Relaxed structures: Ta3Fe on amorphous HfSiO4

The learned potential PET-MAD made the oxide and the electrode by melting and quenching. DFT then relaxed the atoms toward forces of 0.1 eV/Å.

A periodic stack of oxide and electrode (Fe18Hf19O76Si19Ta55), relaxed in r2SCAN:
187
Lattice="10.5 0 0 0 10.5 0 0 0 26.3099" pbc="T T T"
O 5.284 3.783 0.114
O 7.266 5.455 0.146
O 3.358 5.766 0.126
Si 3.707 4.173 0.178
Si 6.484 6.89 0.241
Si 6.889 3.884 0.342
O 3.351 8.45 0.314
Si 2.847 9.984 0.322
O 7.41 8.065 0.807
O 0.101 6.532 0.879
O 6.591 0.31 0.956
Si 10.317 10.419 0.974
Si 3.713 7.035 1.075
O 3.821 0.454 1.209
O 1.464 10.127 1.248
O 5.291 6.848 1.368
O 3.214 3.609 1.619
O 7.523 3.368 1.716
O 0.072 3.867 1.747
O 10.303 1.328 1.789
O 9.519 9.327 1.81
Si 5.274 0.537 1.941
Hf 7.614 9.38 2.262
O 2.903 6.966 2.451
Hf 0.385 5.574 2.6
Hf 9.143 2.953 2.744
O 5.404 1.832 2.839
O 5.413 9.716 2.906
Hf 1.462 1.023 3.048
Si 3.231 3.76 3.22
O 8.212 0.703 3.341
O 2.054 4.796 3.621
O 2.926 2.23 3.775
O 9.364 4.85 3.763
O 7.149 8.319 3.923
O 0.192 2.198 4.125
O 4.554 4.151 4.051
O 0.82 6.968 4.265
O 1.278 10.212 4.339
Hf 3.01 6.63 4.45
O 7.96 2.856 4.714
Hf 4.905 1.993 4.779
O 4.989 6.912 4.77
Si 7.954 1.195 4.862
Hf 5.194 9.062 4.873
O 3.231 8.543 5.012
O 4.022 0.289 5.335
O 6.487 0.677 5.299
Si 7.639 7.678 5.328
O 9.168 8.187 5.41
O 7.368 6.076 5.467
Si 0.051 7.37 5.619
Si 0.048 1.907 5.732
Hf 8.675 4.526 5.821
O 9.235 0.935 5.868
Hf 5.329 5.274 6.163
O 3.232 5.55 6.194
Hf 2.285 9.978 6.163
O 1.456 1.406 6.348
O 10.325 3.406 6.326
O 5.074 3.203 6.363
O 10.02 6.049 6.413
O 6.597 8.417 6.368
O 1.122 8.201 6.511
Ta 2.895 5.424 8.189
Ta 0.379 4.025 8.268
Ta 1.873 1.794 8.431
Ta 4.685 2.977 8.357
Ta 6.187 7.672 8.363
Ta 9.562 6.37 8.568
Ta 1.356 7.946 8.582
Fe 5.304 5.521 8.852
Ta 7.481 4.269 9.005
Fe 0.779 10.245 8.975
Ta 3.298 10.123 9.298
Ta 9.447 1.936 9.383
Ta 6.56 1.486 9.679
Fe 2.86 3.68 9.852
Ta 3.789 7.533 9.915
Ta 9.266 9.256 9.897
Fe 7.74 6.871 9.952
Fe 9.489 4.811 10.327
Fe 4.158 1.536 10.429
Ta 5.925 9.382 10.617
Fe 0.552 3.045 10.8
Ta 1.356 5.542 10.77
Fe 9.968 7.23 11.002
Ta 1.079 0.767 11.068
Ta 5.484 3.676 11.091
Fe 8.406 2.973 11.444
Fe 3.744 5.426 11.385
Ta 5.898 6.567 11.376
Ta 1.642 8.451 11.42
Ta 8.139 0.57 11.703
Ta 8.066 8.178 12.327
Ta 3.455 10.275 12.323
Ta 2.607 3.059 12.401
Ta 8.101 5.385 12.369
Fe 10.411 4.397 12.717
Ta 5.413 1.409 12.867
Ta 10.255 9.624 12.925
Ta 4.071 7.546 13.05
Fe 5.932 9.268 12.996
Ta 10.192 2.058 13.428
Fe 2.416 5.738 13.42
Ta 0.159 6.756 13.356
Ta 7.448 2.962 13.686
Fe 1.597 0.405 13.938
Ta 4.756 4.368 13.887
Ta 7.71 10.441 14.306
Ta 6.651 7.131 14.593
Ta 2.043 8.571 14.604
Ta 3.318 1.77 15.038
Ta 9.369 4.826 15.027
Fe 9.232 8.041 15.048
Ta 4.809 9.53 15.217
Ta 1.895 4.285 15.26
Ta 10.25 10.239 15.592
Fe 0.716 2.102 15.699
Ta 3.961 6.452 15.677
Ta 6.006 1.797 15.846
Ta 6.833 4.621 16.033
Ta 8.759 2.102 16.055
Ta 0.736 6.676 16.333
Fe 2.119 0.052 16.631
Ta 4.383 3.805 16.846
Ta 7.629 9.668 16.892
Ta 8.254 6.917 17.015
Fe 5.534 8.409 17.262
Ta 2.977 8.328 17.418
Ta 4.242 0.532 17.508
Ta 10.311 4.108 17.512
Ta 2.56 5.484 17.946
Ta 2.18 2.571 17.963
Ta 10.303 8.678 17.994
Ta 10.409 1.001 18.051
Ta 5.648 6.182 18.095
O 9.173 4.28 19.312
Si 8.336 5.793 19.369
O 6.688 5.535 19.944
O 10.187 8.617 19.91
O 10.127 1.397 20.048
O 2.183 2.487 20.065
Hf 0.225 3.398 20.314
O 9.133 6.293 20.755
O 7.767 0.7 21.006
O 3.948 4.169 21.136
Si 9.963 7.631 21.162
O 6.148 2.773 21.32
Si 9.246 1.179 21.409
Si 2.882 3.046 21.445
Hf 5.817 4.716 21.601
O 0.935 7.239 21.739
Si 6.548 1.339 21.877
O 9.307 2.785 21.902
O 5.349 0.289 22.035
O 1.491 3.843 22.011
O 9.112 8.356 22.329
O 9.945 0.293 22.513
O 3.188 1.968 22.614
O 6.638 7.798 22.818
O 2.038 9.806 22.811
O 4.779 5.971 22.885
O 7.266 4.659 23.022
Hf 2.046 7.754 23.246
Hf 3.856 0.147 23.321
O 7.301 1.662 23.352
Si 8.039 8.232 23.52
O 4.073 8.403 23.479
Si 5.308 7.304 23.593
Hf 8.494 3.44 23.719
Hf 0.581 0.114 24.091
Hf 1.368 3.853 24.07
O 0.459 2.121 24.233
O 1.59 5.989 24.232
O 7.737 9.613 24.322
O 9.98 4.61 24.533
O 8.605 7.163 24.592
O 0.683 8.39 24.565
O 5.146 0.496 24.825
O 2.503 0.084 25.188
Hf 6.986 0.685 25.154
O 5.709 7.191 25.163
O 2.871 3.512 25.296
Hf 10.363 6.592 25.259
O 7.561 2.861 25.524
O 9.884 0.078 25.769

A periodic stack of oxide and electrode (Fe18Hf19O76Si19Ta55), relaxed in r2SCAN:
187
Lattice="10.5 0 0 0 10.5 0 0 0 26.2396" pbc="T T T"
Hf 5.838 3.223 0.112
O 9.011 8.437 0.203
O 3.963 10.483 0.296
O 9.225 0.854 0.488
O 5.601 6.665 0.621
O 6.249 9.13 0.691
O 1.808 8.766 0.817
Si 5.467 0.046 0.883
O 4.142 4.496 0.996
Hf 2.271 0.392 1.302
O 8.984 6.166 1.258
O 2.159 6.385 1.388
O 0.271 4.051 1.716
Si 5.816 7.864 1.688
O 2.707 2.193 1.804
O 6.612 4.023 1.851
Hf 2.199 4.129 1.87
Si 9.366 0.997 2.119
Hf 8.873 8.282 2.308
O 5.434 0.43 2.446
O 4.477 8.31 2.483
O 0.454 0.722 2.578
Hf 9.004 4.406 2.565
O 8.578 10.169 2.628
O 8.835 2.4 2.672
O 7.048 7.648 2.704
Hf 2.055 7.846 2.819
O 0.146 8.007 3.091
O 2.588 9.842 3.116
Si 5.982 4.397 3.348
O 5.088 5.801 3.392
O 2.387 4.287 3.795
O 5.123 3.206 3.975
Hf 4.689 9.922 3.995
O 9.894 5.325 4.06
O 7.35 4.762 4.155
O 2.903 6.981 4.367
Hf 1.471 0.636 4.454
Si 4.469 6.7 4.606
O 3.447 0.866 4.757
O 1.048 2.437 5.057
O 5.103 8.163 5.089
O 5.952 0.326 5.347
Si 1.919 3.794 5.266
Si 10.205 5.685 5.599
O 9.001 9.648 5.567
Hf 4.874 2.13 5.694
O 1.149 9.65 5.739
O 10.197 7.286 5.864
O 1.11 4.992 6.004
O 4.904 5.877 5.98
O 3.209 3.45 6.246
O 6.542 3.129 6.274
Hf 6.922 5.074 6.351
Si 10.227 8.88 6.418
O 9.025 5.064 6.588
Ta 7.457 10.21 6.669
Ta 5.405 7.705 7.321
Ta 1.959 10.074 7.801
Ta 4.058 5.037 7.872
Ta 8.552 7.194 8.112
Ta 3.207 2.301 8.332
Ta 6.026 3.004 8.307
Fe 3.379 8.3 8.547
Ta 8.961 4.004 8.566
Fe 7.063 8.988 8.642
Ta 4.937 0.127 8.666
Ta 9.755 9.578 8.774
Ta 8.057 1.3 9.007
Ta 0.505 1.74 8.95
Ta 6.502 5.707 9.307
Ta 0.789 7.573 9.643
Ta 1.474 4.375 9.662
Fe 9.764 5.592 9.908
Ta 3.387 6.631 10.229
Fe 5.105 1.635 10.447
Ta 5.454 8.434 10.43
Ta 4.329 4.02 10.544
Ta 2.632 9.651 10.589
Ta 8.447 7.611 10.965
Ta 7.417 10.377 11.049
Ta 7.02 3.204 11.071
Ta 2.384 1.817 11.217
Ta 9.95 2.918 11.201
Ta 10.415 10.358 11.253
Fe 8.414 5.131 11.692
Fe 4.629 10.4 11.842
Ta 5.955 6.039 11.958
Fe 1.477 7.936 12.042
Fe 2.138 3.802 12.259
Ta 0.507 5.695 12.255
Fe 3.164 5.805 12.63
Ta 3.87 8.225 12.812
Fe 4.634 3.789 13.009
Ta 8.661 1.002 13.228
Ta 6.655 8.765 13.198
Ta 5.935 1.562 13.363
Ta 9.935 8.4 13.496
Fe 8.099 6.592 13.565
Ta 7.471 4.065 13.748
Ta 1.386 10.295 13.686
Ta 0.125 2.862 13.848
Ta 3.199 1.882 14.168
Ta 5.066 5.948 14.422
Fe 4.475 10.131 14.396
Ta 2.277 4.417 14.822
Ta 2.171 7.285 14.788
Ta 9.965 5.859 14.987
Fe 9.638 0.049 15.22
Fe 7.018 10.212 15.226
Fe 5.2 3.472 15.329
Ta 8.087 7.957 15.753
Ta 7.971 2.354 15.881
Ta 4.977 8.31 15.921
Ta 0.818 1.786 16.143
Ta 5.278 0.968 16.217
Ta 2.711 10.174 16.151
Ta 0.264 8.704 16.344
Ta 7.184 5.282 16.414
Fe 10.104 4.015 16.706
Fe 3.281 2.565 16.787
Ta 3.977 5.607 16.826
Fe 1.278 6.231 16.834
Ta 8.325 10.485 17.112
Ta 5.592 3.335 17.649
Ta 9.499 6.331 17.696
Ta 2.76 7.962 17.7
Ta 1.671 4.065 17.862
Ta 8.403 3.658 18.31
Si 3.373 2.129 18.884
O 4.838 2.74 19.632
O 2.171 3.117 19.705
O 3.137 8.536 19.817
O 3.122 0.886 20.039
O 7.576 2.972 20.436
Si 3.21 7.213 20.733
O 2.069 6.087 20.763
O 4.744 6.7 20.845
O 10.326 2.007 21.182
Hf 5.723 3.272 21.296
Hf 1.735 2.054 21.383
Hf 3.601 9.965 21.37
O 8.148 10.427 21.639
Hf 8.515 1.866 21.845
O 5.603 9.77 21.795
O 1.72 0.015 22.026
O 6.728 5.366 22.028
Si 1.396 5.491 22.127
O 10.39 6.006 22.245
Si 5.285 6.063 22.235
O 2.988 8.036 22.199
O 3.942 2.18 22.339
O 1.712 3.925 22.287
O 4.47 4.638 22.32
O 7.646 7.871 22.389
Si 7.122 9.404 22.353
O 6.461 2.011 22.651
Hf 8.509 6.05 22.832
O 8.68 3.884 23.104
O 2.366 5.916 23.41
O 4.833 7.012 23.488
O 3.727 10.244 23.549
O 1.637 1.959 23.689
Hf 3.395 3.625 23.767
Si 3.206 7.297 23.758
Hf 5.317 0.854 23.866
O 8.688 1.524 24.025
O 6.95 9.928 23.968
Hf 1.635 10.3 24.012
O 10.243 9.769 24.245
Si 8.748 3.085 24.52
O 2.195 8.332 24.584
O 8.589 6.346 24.756
O 4.514 2.353 24.905
O 5.054 4.763 25.004
Si 1.126 2.531 25.163
O 10.19 3.23 25.23
Hf 8.665 10.251 25.224
O 7.562 3.501 25.513
O 2.194 3.682 25.505
O 3.339 6.671 25.529
O 0.468 6.762 25.714
O 1.31 1.025 25.834
Si 9.39 6.837 26.068
O 6.266 1.12 26.151
Si 4.504 5.703 26.216
Si 1.893 7.371 26.209

A periodic stack of oxide and electrode (Fe18Hf19O76Si19Ta55), relaxed in r2SCAN:
187
Lattice="10.5 0 0 0 10.5 0 0 0 26.9898" pbc="T T T"
O 9.253 3.671 0.003
O 3.87 9.996 0.007
Si 8.82 9.023 0.275
O 8.505 0.131 0.509
O 1.855 3.303 0.487
Hf 7.523 4.327 0.603
O 1.361 0.462 0.746
O 5.582 7.723 0.756
O 4.231 1.814 1.073
Hf 0.091 4.508 1.133
O 2.653 7.887 1.246
O 7.099 2.341 1.562
O 8.657 8.179 1.63
Si 7.599 0.771 1.671
O 5.652 4.614 1.811
Hf 4.733 9.16 1.839
Hf 2.051 1.864 1.876
O 8.741 5.235 1.933
O 6.212 10.478 1.938
O 0.615 6.277 2.307
O 0.314 2.923 2.516
Si 1.889 7.266 2.557
Hf 5.221 2.756 2.661
O 3.192 10.246 2.792
O 8.575 0.638 3.03
O 3.234 3.126 3.126
Hf 9.113 6.915 3.106
O 1.089 8.622 3.138
Hf 5.341 6.054 3.361
O 5.201 8.176 3.482
O 3.019 6.672 3.579
O 1.255 0.871 3.807
O 7.189 6.608 3.752
Si 1.947 9.879 3.765
O 5.87 4.116 4.225
Hf 10.11 2.248 4.323
O 8.706 8.625 4.311
O 4.892 1.663 4.351
O 8.328 3.084 4.434
Si 8.418 10.194 4.367
O 9.694 5.958 4.841
O 6.869 10.147 4.845
Hf 3.064 2.547 5.117
O 2.315 9.324 5.238
O 1.067 3.173 5.314
Si 7.049 3.644 5.26
O 9.388 0.536 5.383
O 5.159 6.512 5.354
Hf 6.628 8.041 5.354
Hf 3.449 7.596 5.679
Hf 5.488 0.582 6.092
O 4.915 9.05 6.122
O 7.549 4.873 6.156
Si 8.854 5.834 6.196
O 6.443 2.523 6.269
O 3.424 1.015 6.444
O 3.396 3.925 6.394
O 2.084 6.411 6.527
O 8.148 7.262 6.574
Hf 1.404 4.572 6.959
O 9.826 5.154 7.345
Ta 1.965 10.086 7.31
Ta 9.128 0.51 7.541
Fe 3.737 4.519 8.243
Ta 6.587 2.257 8.333
Ta 4.923 8.874 8.3
Fe 6.852 10.383 8.436
Ta 2.421 7.228 8.478
Ta 8.021 8.172 8.474
Ta 3.664 1.589 8.578
Ta 9.209 3.176 8.557
Ta 5.468 6.296 9.152
Ta 0.133 9.075 9.157
Ta 0.782 1.468 9.285
Ta 10.288 6.17 9.268
Ta 1.828 4.186 9.805
Ta 2.723 9.834 9.934
Ta 8.436 0.515 10.338
Ta 4.606 3.655 10.265
Fe 3.487 5.971 10.506
Ta 5.332 0.545 10.695
Ta 8.017 5.929 10.671
Ta 7.194 3.234 10.855
Fe 4.287 8.131 10.945
Ta 6.769 8.513 10.917
Ta 9.808 3.497 11.167
Fe 9.382 8.179 11.177
Ta 1.628 7.58 11.276
Ta 3.036 1.665 11.568
Ta 0.479 10.343 11.767
Ta 5.537 5.895 12.064
Fe 1.048 2.331 12.209
Ta 2.601 4.545 12.484
Ta 10.31 5.887 12.451
Fe 9.197 1.635 12.652
Fe 4.942 3.222 12.658
Ta 3.122 9.604 12.76
Ta 6.706 1.279 12.914
Fe 7.928 7.076 12.993
Ta 7.915 4.339 13.287
Ta 8.578 9.793 13.285
Ta 5.807 8.792 13.524
Fe 4.326 0.886 13.919
Ta 3.419 7.159 13.866
Ta 0.189 8.196 13.938
Ta 0.234 3.46 14.137
Fe 2.854 2.68 14.202
Ta 1.381 0.568 14.529
Fe 3.745 4.861 14.625
Ta 5.941 5.993 14.822
Ta 5.69 2.906 14.91
Fe 9.237 5.752 14.871
Ta 8.616 1.924 15.072
Ta 1.227 5.833 15.174
Ta 7.974 7.878 15.335
Ta 4.018 9.622 15.706
Ta 6.694 0.138 15.796
Fe 7.385 4.359 15.991
Ta 9.759 9.878 16.225
Ta 1.781 8.223 16.322
Ta 3.566 1.898 16.429
Fe 0.694 2.139 16.374
Fe 2.163 3.971 16.365
Fe 5.791 7.978 16.468
Ta 9.638 4.329 16.799
Ta 3.783 6.338 16.796
Fe 4.924 4.208 16.881
Ta 9.867 7.134 17.301
Ta 1.626 0.218 17.373
Ta 6.786 2.583 17.406
Ta 6.726 6.052 17.56
Ta 9.182 1.427 17.693
Ta 7.6 9.026 17.92
Ta 1.392 5.412 18.045
O 0.917 4.463 19.693
Si 9.128 5.956 19.839
O 8.506 4.372 20.03
O 7.334 9.753 19.989
O 7.702 6.878 20.168
O 3.083 3.355 20.596
O 7.877 1.872 20.721
O 5.366 0.968 20.778
Si 6.922 0.561 20.894
O 6.053 3.799 20.851
Si 7.642 3.49 21.044
Si 1.847 4.351 20.965
O 2.385 5.833 21.411
O 9.842 5.996 21.37
Hf 4.64 2.679 21.5
Hf 7.45 8.262 21.534
O 2.212 8.443 22.164
O 1.099 3.695 22.267
O 7.196 10.337 22.387
O 5.864 7.629 22.468
O 7.891 3.697 22.647
Si 2.214 6.886 22.621
O 8.961 7.975 22.724
Si 9.739 6.538 22.886
O 2.077 1.368 23.026
O 3.567 3.506 23.215
O 5.659 2.097 23.337
Hf 2.59 9.973 23.34
Si 1.99 2.946 23.381
O 0.789 6.616 23.418
O 3.571 6.681 23.557
O 4.511 9.967 23.647
O 5.914 5.287 23.651
Si 5.183 6.811 23.676
Si 7.492 4.635 23.914
O 8.716 5.706 23.928
Hf 6.101 0.367 24.077
O 1.503 3.385 24.847
Hf 4.864 3.484 24.8
O 1.942 9.401 24.998
O 5.572 7.484 25.09
O 6.957 3.749 25.213
O 3.879 1.877 25.496
O 3.636 4.596 25.865
O 6.02 0.75 26.057
Si 2.071 4.238 26.125
O 7.649 8.559 26.199
Si 6.489 7.423 26.446
O 1.082 5.417 26.591
O 7.16 5.981 26.605
Si 4.505 0.952 26.671
O 10.319 8.808 26.737
Hf 1.723 9.25 26.925
